Relaxed structures: P-6m2 WN(0001) on Pnma BaCO3(100)

13 cells of WN(0001) on 2 of BaCO3(100), with [7-5-20] along [011]; the film is strained by +3.8% and +0.4% in the plane and −1.4% along its normal. The learned potential PET-MAD placed the film on the substrate, for up to three pairs of terminations. DFT then relaxed up to 6 Å on each side of the interface, with the rest of the substrate held and the rest of the film rigid, and the same atoms of each slab alone.

The strained slab of P-6m2 WN(0001) alone (52 N and 52 W atoms), relaxed in r2SCAN+rVV10:
104
Lattice="5.3228 8.9186 0 -5.3228 8.9186 0 0 0 23.04" pbc="T T F"
W 1.164 2.937 6.736
W -0.884 4.995 6.736
W 1.982 5.681 6.736
W -2.931 7.053 6.736
W -0.065 7.739 6.736
W 2.801 8.425 6.736
W -4.979 9.112 6.736
W -2.112 9.798 6.736
W 0.754 10.484 6.736
W 3.621 11.17 6.736
W -1.293 12.542 6.736
W 1.573 13.228 6.736
W -0.474 15.286 6.736
N -0.44 3.365 8.117
N -2.488 5.423 8.116
N 0.378 6.109 8.116
N 3.245 6.795 8.116
N -1.669 8.167 8.117
N 1.197 8.853 8.117
N 4.063 9.539 8.116
N -3.716 10.226 8.116
N -0.85 10.911 8.116
N 2.016 11.598 8.116
N -2.897 12.97 8.117
N -0.031 13.656 8.117
N 0.788 16.4 8.117
W 1.191 2.917 9.491
W -0.856 4.975 9.491
W 2.01 5.661 9.491
W -2.903 7.033 9.491
W -0.037 7.72 9.491
W 2.829 8.405 9.491
W -4.951 9.092 9.491
W -2.084 9.778 9.491
W 0.782 10.464 9.491
W 3.648 11.15 9.491
W -1.266 12.522 9.491
W 1.601 13.208 9.491
W -0.447 15.266 9.491
N -0.431 3.379 10.931
N -2.478 5.437 10.931
N 0.388 6.123 10.931
N 3.254 6.809 10.931
N -1.659 8.181 10.931
N 1.207 8.867 10.931
N 4.073 9.553 10.931
N -3.707 10.239 10.931
N -0.841 10.925 10.931
N 2.025 11.611 10.931
N -2.888 12.983 10.931
N -0.022 13.669 10.931
N 0.797 16.413 10.931
W 1.19 2.938 12.333
W -0.858 4.996 12.333
W 2.009 5.682 12.333
W -2.905 7.054 12.333
W -0.039 7.741 12.333
W 2.827 8.427 12.333
W -4.952 9.113 12.333
W -2.086 9.799 12.333
W 0.78 10.485 12.333
W 3.646 11.171 12.333
W -1.267 12.543 12.333
W 1.599 13.229 12.333
W -0.448 15.287 12.333
N -0.434 3.382 13.669
N -2.481 5.44 13.669
N 0.385 6.126 13.669
N 3.251 6.812 13.669
N -1.662 8.184 13.669
N 1.204 8.87 13.669
N 4.07 9.556 13.669
N -3.709 10.242 13.669
N -0.843 10.928 13.669
N 2.023 11.614 13.669
N -2.89 12.986 13.669
N -0.024 13.672 13.669
N 0.795 16.417 13.669
W 1.24 2.903 15.223
W -0.807 4.961 15.223
W 2.059 5.647 15.223
W -2.855 7.019 15.223
W 0.011 7.705 15.223
W 2.877 8.391 15.223
W -4.902 9.077 15.223
W -2.036 9.763 15.223
W 0.83 10.449 15.223
W 3.696 11.135 15.223
W -1.217 12.507 15.223
W 1.649 13.193 15.223
W -0.398 15.252 15.223
N -0.374 3.333 16.32
N -2.421 5.391 16.32
N 0.445 6.077 16.32
N 3.311 6.763 16.32
N -1.602 8.135 16.32
N 1.264 8.821 16.32
N 4.13 9.507 16.32
N -3.649 10.193 16.32
N -0.783 10.879 16.32
N 2.083 11.565 16.32
N -2.83 12.938 16.32
N 0.036 13.624 16.32
N 0.855 16.368 16.32

The interface (24 Ba, 24 C, 52 N, 72 O and 52 W atoms), relaxed in r2SCAN+rVV10:
224
Lattice="5.3228 8.9186 0 -5.3228 8.9186 0 0 0 43.2" pbc="T T F"
O 0.221 1.583 7.005
C 1.335 2.238 6.987
O 1.337 3.523 7.001
O -2.877 10.498 7.03
O 0.221 10.501 7.005
O 2.446 10.498 7.03
C 1.334 11.156 6.987
O 1.337 12.441 7.001
Ba -1.329 3.58 7.853
Ba -1.329 12.498 7.853
Ba -3.996 8.274 7.953
Ba 1.326 8.274 7.953
O -2.451 6.088 8.822
O -0.217 6.087 8.832
O 2.872 6.088 8.822
C -1.334 6.724 8.85
C 3.989 6.724 8.85
O -1.333 8.019 8.841
O 3.99 8.019 8.841
O -0.217 15.006 8.832
O 0.215 2.82 10.042
C -3.991 11.1 10.039
C 1.332 11.1 10.039
O -2.874 11.738 10.046
O 0.215 11.739 10.042
O 2.448 11.738 10.046
O -3.991 9.806 10.084
O 1.331 9.806 10.084
Ba 1.333 5.201 10.964
Ba 1.332 14.119 10.964
Ba -1.332 9.661 11.067
Ba 3.991 9.661 11.067
O -1.331 5.343 12.017
O -1.331 14.261 12.017
C -1.331 6.636 12.066
O -2.452 7.284 12.067
O -0.21 7.284 12.067
O 2.871 7.284 12.067
C -1.331 15.555 12.066
O -0.21 16.203 12.067
O 0.21 1.635 13.123
C 1.331 2.283 13.124
O -2.871 10.553 13.123
O 0.21 10.553 13.123
O 2.452 10.553 13.123
C 1.331 11.201 13.124
O 1.331 3.576 13.173
O 1.331 12.495 13.173
Ba -3.992 8.171 14.137
Ba 1.331 8.171 14.137
Ba -1.331 3.711 14.189
Ba -1.331 12.63 14.189
O -2.452 6.094 15.203
O -0.21 6.094 15.203
O 2.871 6.094 15.203
C -1.331 6.742 15.202
C 3.992 6.742 15.202
O -1.331 8.036 15.153
O 3.992 8.036 15.153
O -0.21 15.012 15.203
O 0.21 2.825 16.259
O -3.992 9.802 16.309
O 1.331 9.802 16.309
C -3.992 11.095 16.26
C 1.331 11.095 16.26
O -2.871 11.743 16.259
O 0.21 11.743 16.259
O 2.452 11.743 16.259
Ba 1.331 5.207 17.273
Ba -1.331 9.667 17.324
Ba 3.992 9.667 17.324
Ba 1.331 14.126 17.273
O -1.331 5.343 18.289
C -1.331 6.636 18.338
O -2.452 7.284 18.338
O -0.21 7.284 18.338
O 2.871 7.284 18.338
O -1.331 14.261 18.289
C -1.331 15.555 18.338
O -0.21 16.203 18.338
O 0.21 1.635 19.395
C 1.331 2.283 19.396
O -2.871 10.553 19.395
O 0.21 10.553 19.395
O 2.452 10.553 19.395
C 1.331 11.201 19.396
O 1.332 3.568 19.453
O 1.331 12.486 19.454
Ba -3.987 8.185 20.445
Ba 1.337 8.183 20.449
Ba -1.321 3.691 20.497
Ba -1.326 12.599 20.493
O -2.436 6.096 21.323
O -0.204 6.092 21.316
O -0.207 15.005 21.336
O 2.886 6.084 21.351
C -1.318 6.74 21.362
C 4.001 6.734 21.376
O -1.319 8.031 21.403
O 3.998 8.024 21.394
O 0.246 2.724 22.556
C -3.965 10.991 22.617
C 1.328 11.005 22.612
O -2.841 11.623 22.59
O 0.21 11.643 22.58
O 2.446 11.646 22.552
O -3.977 9.71 22.759
O 1.332 9.724 22.759
Ba 1.394 5.124 23.506
Ba 1.358 14.065 23.47
Ba 3.995 9.628 23.71
Ba -1.311 9.582 23.762
O -1.276 5.244 24.013
C -1.274 6.527 24.133
O -0.163 7.17 24.138
O -1.268 14.224 24.135
O -2.379 7.174 24.203
O 2.925 7.221 24.194
C -1.28 15.509 24.181
O -0.177 16.166 24.164
N 0.423 3.292 26.6
N 1.251 6.014 26.624
N -0.805 8.1 26.642
N 2.069 8.783 26.621
N 4.92 9.47 26.604
N -2.849 10.155 26.594
N 0.006 10.841 26.588
N 2.878 11.524 26.593
N -2.036 12.884 26.615
N 0.842 13.573 26.603
N -1.62 5.342 26.652
N -3.667 7.394 26.652
N -1.21 15.627 26.681
W -0.84 2.194 27.717
W -0.02 4.941 27.718
W 2.848 5.63 27.734
W -2.06 7.007 27.747
W 0.812 7.689 27.722
W -4.11 9.055 27.724
W -1.243 9.741 27.748
W 1.619 10.424 27.71
W -3.299 11.794 27.693
W -0.433 12.486 27.679
W 2.445 13.17 27.706
W 0.4 15.237 27.736
W 3.672 8.371 27.756
N 0.379 3.365 29.234
N 1.198 6.11 29.248
N 2.019 8.848 29.24
N 4.889 9.535 29.23
N -2.895 10.222 29.225
N -0.028 10.913 29.222
N 2.835 11.594 29.225
N -2.081 12.971 29.243
N 0.789 13.658 29.24
N -1.67 5.429 29.264
N -3.711 7.481 29.262
N -0.843 8.163 29.256
N -1.257 15.715 29.276
W -0.846 2.22 30.597
W -0.027 4.963 30.604
W 2.838 5.648 30.61
W -2.072 7.025 30.616
W 0.794 7.709 30.606
W 3.66 8.398 30.611
W -4.119 9.084 30.603
W -1.254 9.77 30.603
W 1.61 10.453 30.597
W -3.303 11.823 30.596
W -0.437 12.51 30.593
W 2.428 13.194 30.6
W 0.385 15.253 30.611
N 0.405 3.343 31.995
N -1.642 5.401 31.995
N 1.224 6.087 31.995
N -3.689 7.46 31.995
N -0.823 8.146 31.995
N 2.043 8.832 31.995
N 4.909 9.518 31.995
N -2.87 10.204 31.995
N -0.004 10.89 31.995
N 2.862 11.576 31.995
N -2.052 12.948 31.995
N 0.815 13.634 31.995
N -1.233 15.692 31.995
W -0.815 2.208 33.448
W 0.004 4.952 33.448
W 2.87 5.638 33.448
W -2.043 7.01 33.448
W 0.823 7.696 33.448
W 3.689 8.382 33.448
W -4.09 9.068 33.448
W -1.224 9.754 33.448
W 1.642 10.44 33.448
W -3.271 11.812 33.448
W -0.405 12.498 33.448
W 2.461 13.184 33.448
W 0.414 15.242 33.448
N 0.421 3.337 34.786
N -1.626 5.396 34.786
N 1.24 6.082 34.786
N -3.674 7.454 34.786
N -0.807 8.14 34.786
N 2.059 8.826 34.786
N 4.925 9.512 34.786
N -2.855 10.198 34.786
N 0.012 10.884 34.786
N 2.878 11.57 34.786
N -2.036 12.942 34.786
N 0.83 13.628 34.786
N -1.217 15.686 34.786
W -0.827 2.217 36.208
W -0.008 4.961 36.208
W 2.858 5.647 36.208
W -2.055 7.019 36.208
W 0.811 7.705 36.208
W 3.677 8.391 36.208
W -4.103 9.077 36.208
W -1.237 9.763 36.208
W 1.629 10.45 36.208
W -3.284 11.822 36.208
W -0.418 12.508 36.208
W 2.448 13.194 36.208
W 0.401 15.252 36.208

The strained slab of P-6m2 WN(0001) alone (52 N and 52 W atoms), relaxed in r2SCAN+rVV10:
104
Lattice="5.3228 8.9186 0 -5.3228 8.9186 0 0 0 23.04" pbc="T T F"
N 0.437 3.291 6.734
N -1.61 5.349 6.734
N 1.256 6.035 6.734
N -3.657 7.407 6.734
N -0.791 8.094 6.734
N 2.075 8.779 6.734
N 4.941 9.466 6.734
N -2.838 10.152 6.734
N 0.028 10.837 6.734
N 2.894 11.524 6.734
N -2.019 12.896 6.734
N 0.847 13.582 6.734
N -1.201 15.64 6.734
W -0.827 2.202 7.818
W -0.008 4.946 7.818
W 2.858 5.632 7.818
W -2.055 7.004 7.818
W 0.811 7.69 7.818
W 3.677 8.377 7.818
W -4.102 9.062 7.818
W -1.236 9.748 7.818
W 1.63 10.435 7.818
W -3.283 11.807 7.818
W -0.417 12.493 7.818
W 2.449 13.179 7.818
W 0.402 15.237 7.818
N 0.376 3.374 9.36
N -1.671 5.432 9.36
N 1.195 6.118 9.36
N 4.061 6.804 9.36
N -3.718 7.49 9.36
N -0.852 8.176 9.36
N 2.014 8.862 9.36
N 4.88 9.548 9.36
N -2.899 10.234 9.36
N -0.033 10.92 9.36
N 2.833 11.606 9.36
N -2.08 12.978 9.36
N 0.786 13.665 9.36
W -0.853 2.229 10.711
W -0.034 4.973 10.711
W 2.832 5.659 10.711
W -2.081 7.031 10.711
W 0.785 7.717 10.711
W 3.651 8.403 10.711
W -4.128 9.089 10.711
W -1.262 9.776 10.711
W 1.604 10.462 10.711
W -3.309 11.834 10.711
W -0.443 12.52 10.711
W 2.423 13.206 10.711
W 0.375 15.264 10.711
N 0.397 3.35 12.103
N -1.65 5.408 12.103
N 1.216 6.094 12.103
N -3.697 7.466 12.103
N -0.831 8.152 12.103
N 2.035 8.838 12.103
N 4.901 9.525 12.103
N -2.878 10.211 12.103
N -0.012 10.897 12.103
N 2.854 11.583 12.103
N -2.059 12.955 12.103
N 0.807 13.641 12.103
N -1.24 15.699 12.103
W -0.822 2.215 13.556
W -0.003 4.959 13.556
W 2.863 5.645 13.556
W -2.05 7.017 13.556
W 0.816 7.703 13.556
W 3.682 8.389 13.556
W -4.098 9.075 13.556
W -1.231 9.761 13.556
W 1.635 10.447 13.556
W -3.279 11.819 13.556
W -0.413 12.505 13.556
W 2.453 13.191 13.556
W 0.406 15.249 13.556
N 0.413 3.344 14.894
N -1.634 5.402 14.894
N 1.232 6.088 14.894
N -3.681 7.46 14.894
N -0.815 8.147 14.894
N 2.051 8.833 14.894
N 4.917 9.519 14.894
N -2.862 10.205 14.894
N 0.004 10.891 14.894
N 2.87 11.577 14.894
N -2.043 12.949 14.894
N 0.823 13.635 14.894
N -1.224 15.693 14.894
W -0.835 2.224 16.316
W -0.016 4.968 16.316
W 2.85 5.654 16.316
W -2.063 7.026 16.316
W 0.803 7.712 16.316
W 3.669 8.398 16.316
W -4.11 9.084 16.316
W -1.244 9.77 16.316
W 1.622 10.456 16.316
W -3.291 11.829 16.316
W -0.425 12.514 16.316
W 2.441 13.201 16.316
W 0.394 15.259 16.316
